Relaxed crystal structures

Cs2AgNdBr6 (Fm-3m), relaxed in HSEsol:
{"group": "Fm-3m", "cell": {"a": 11.31}, "sites": [["Cs", "8c", 0.25, 0.25, 0.25], ["Ag", "4a", 0, 0, 0], ["Nd", "4b", 0.5, 0.5, 0.5], ["Br", "24e", 0.2484, 0, 0]]}

Cs16Ag7Nd8MgBr48 (Fm-3m), relaxed in HSEsol:
{"group": "Fm-3m", "cell": {"a": 22.632}, "sites": [["Cs", "32f", 0.1238, 0.1238, 0.1238], ["Cs", "32f", 0.3729, 0.3729, 0.3729], ["Ag", "4a", 0, 0, 0], ["Ag", "24d", 0, 0.25, 0.25], ["Nd", "8c", 0.25, 0.25, 0.25], ["Nd", "24e", 0.2512, 0, 0], ["Mg", "4b", 0.5, 0.5, 0.5], ["Br", "24e", 0.1263, 0, 0], ["Br", "24e", 0.3802, 0, 0], ["Br", "48g", 0.1242, 0.25, 0.25], ["Br", "96j", 0, 0.1257, 0.2521]]}

Cs16Ag7Nd8VBr48 (I4/mmm), relaxed in HSEsol:
{"group": "I4/mmm", "cell": {"a": 15.99, "c": 22.512}, "sites": [["Cs", "16n", 0, 0.2487, 0.1251], ["Cs", "16n", 0, 0.2517, 0.3762], ["Ag", "2a", 0, 0, 0], ["Ag", "4c", 0, 0.5, 0], ["Ag", "8f", 0.25, 0.25, 0.25], ["Nd", "4d", 0, 0.5, 0.25], ["Nd", "4e", 0, 0, 0.2545], ["Nd", "8h", 0.2502, 0.2502, 0], ["V", "2b", 0, 0, 0.5], ["Br", "4e", 0, 0, 0.1281], ["Br", "4e", 0, 0, 0.3821], ["Br", "8g", 0, 0.5, 0.1238], ["Br", "8h", 0.1236, 0.1236, 0], ["Br", "8h", 0.3762, 0.3762, 0], ["Br", "16k", 0.1258, 0.6258, 0.25], ["Br", "16l", 0.1244, 0.376, 0], ["Br", "16m", 0.1257, 0.1257, 0.2559], ["Br", "16m", 0.2457, 0.2457, 0.1262]]}

Cs16Ag7Nd8SnBr48 (Fm-3m), relaxed in HSEsol:
{"group": "Fm-3m", "cell": {"a": 22.731}, "sites": [["Cs", "32f", 0.1253, 0.1253, 0.1253], ["Cs", "32f", 0.3731, 0.3731, 0.3731], ["Ag", "4a", 0, 0, 0], ["Ag", "24d", 0, 0.25, 0.25], ["Nd", "8c", 0.25, 0.25, 0.25], ["Nd", "24e", 0.2457, 0, 0], ["Sn", "4b", 0.5, 0.5, 0.5], ["Br", "24e", 0.122, 0, 0], ["Br", "24e", 0.3706, 0, 0], ["Br", "48g", 0.1245, 0.25, 0.25], ["Br", "96j", 0, 0.1258, 0.2489]]}

Cs16Ag7Nd8SnBr48 (Fm-3m), relaxed in PBEsol:
{"group": "Fm-3m", "cell": {"a": 22.651}, "sites": [["Cs", "32f", 0.1254, 0.1254, 0.1254], ["Cs", "32f", 0.3723, 0.3723, 0.3723], ["Ag", "4a", 0, 0, 0], ["Ag", "24d", 0, 0.25, 0.25], ["Nd", "8c", 0.25, 0.25, 0.25], ["Nd", "24e", 0.2459, 0, 0], ["Sn", "4b", 0.5, 0.5, 0.5], ["Br", "24e", 0.1219, 0, 0], ["Br", "24e", 0.3719, 0, 0], ["Br", "48g", 0.124, 0.25, 0.25], ["Br", "96j", 0, 0.1262, 0.2495]]}

Cs16TlAg7Nd8Br48 (Fm-3m), relaxed in HSEsol:
{"group": "Fm-3m", "cell": {"a": 22.774}, "sites": [["Cs", "32f", 0.1262, 0.1262, 0.1262], ["Cs", "32f", 0.3743, 0.3743, 0.3743], ["Tl", "4a", 0, 0, 0], ["Ag", "4b", 0.5, 0.5, 0.5], ["Ag", "24d", 0, 0.25, 0.25], ["Nd", "8c", 0.25, 0.25, 0.25], ["Nd", "24e", 0.2555, 0, 0], ["Br", "24e", 0.1324, 0, 0], ["Br", "24e", 0.3787, 0, 0], ["Br", "48g", 0.1246, 0.25, 0.25], ["Br", "96j", 0, 0.1257, 0.2523]]}

Cs16Ag7SrNd8Br48 (Fm-3m), relaxed in HSEsol:
{"group": "Fm-3m", "cell": {"a": 22.789}, "sites": [["Cs", "32f", 0.1261, 0.1261, 0.1261], ["Cs", "32f", 0.3702, 0.3702, 0.3702], ["Ag", "4a", 0, 0, 0], ["Ag", "24d", 0, 0.25, 0.25], ["Sr", "4b", 0.5, 0.5, 0.5], ["Nd", "8c", 0.25, 0.25, 0.25], ["Nd", "24e", 0.2455, 0, 0], ["Br", "24e", 0.1222, 0, 0], ["Br", "24e", 0.3718, 0, 0], ["Br", "48g", 0.1247, 0.25, 0.25], ["Br", "96j", 0, 0.1252, 0.2497]]}

Cs16NaAg7Nd8Br48 (Fm-3m), relaxed in HSEsol:
{"group": "Fm-3m", "cell": {"a": 22.641}, "sites": [["Cs", "32f", 0.1254, 0.1254, 0.1254], ["Cs", "32f", 0.375, 0.375, 0.375], ["Na", "4a", 0, 0, 0], ["Ag", "4b", 0.5, 0.5, 0.5], ["Ag", "24d", 0, 0.25, 0.25], ["Nd", "8c", 0.25, 0.25, 0.25], ["Nd", "24e", 0.2508, 0, 0], ["Br", "24e", 0.1256, 0, 0], ["Br", "24e", 0.3763, 0, 0], ["Br", "48g", 0.1243, 0.25, 0.25], ["Br", "96j", 0, 0.1258, 0.2504]]}

Cs16LiAg7Nd8Br48 (Fm-3m), relaxed in HSEsol:
{"group": "Fm-3m", "cell": {"a": 22.576}, "sites": [["Cs", "32f", 0.125, 0.125, 0.125], ["Cs", "32f", 0.3754, 0.3754, 0.3754], ["Li", "4a", 0, 0, 0], ["Ag", "4b", 0.5, 0.5, 0.5], ["Ag", "24d", 0, 0.25, 0.25], ["Nd", "8c", 0.25, 0.25, 0.25], ["Nd", "24e", 0.2482, 0, 0], ["Br", "24e", 0.1217, 0, 0], ["Br", "24e", 0.3749, 0, 0], ["Br", "48g", 0.1241, 0.25, 0.25], ["Br", "96j", 0, 0.1258, 0.2494]]}

Cs16Ag7Nd8CuBr48 (Fm-3m), relaxed in HSEsol:
{"group": "Fm-3m", "cell": {"a": 22.549}, "sites": [["Cs", "32f", 0.1244, 0.1244, 0.1244], ["Cs", "32f", 0.3751, 0.3751, 0.3751], ["Ag", "4a", 0, 0, 0], ["Ag", "24d", 0, 0.25, 0.25], ["Nd", "8c", 0.25, 0.25, 0.25], ["Nd", "24e", 0.253, 0, 0], ["Cu", "4b", 0.5, 0.5, 0.5], ["Br", "24e", 0.1257, 0, 0], ["Br", "24e", 0.3802, 0, 0], ["Br", "48g", 0.124, 0.25, 0.25], ["Br", "96j", 0, 0.1259, 0.251]]}

Cs16Ag7Nd8NiBr48 (I4/mmm), relaxed in HSEsol:
{"group": "I4/mmm", "cell": {"a": 15.976, "c": 22.441}, "sites": [["Cs", "16n", 0, 0.2475, 0.1253], ["Cs", "16n", 0, 0.2519, 0.3775], ["Ag", "2a", 0, 0, 0], ["Ag", "4c", 0, 0.5, 0], ["Ag", "8f", 0.25, 0.25, 0.25], ["Nd", "4d", 0, 0.5, 0.25], ["Nd", "4e", 0, 0, 0.2594], ["Nd", "8h", 0.2504, 0.2504, 0], ["Ni", "2b", 0, 0, 0.5], ["Br", "4e", 0, 0, 0.1324], ["Br", "4e", 0, 0, 0.3886], ["Br", "8g", 0, 0.5, 0.1236], ["Br", "8h", 0.1229, 0.1229, 0], ["Br", "8h", 0.3765, 0.3765, 0], ["Br", "16k", 0.1259, 0.6259, 0.25], ["Br", "16l", 0.1247, 0.3761, 0], ["Br", "16m", 0.1257, 0.1257, 0.2613], ["Br", "16m", 0.2417, 0.2417, 0.1262]]}
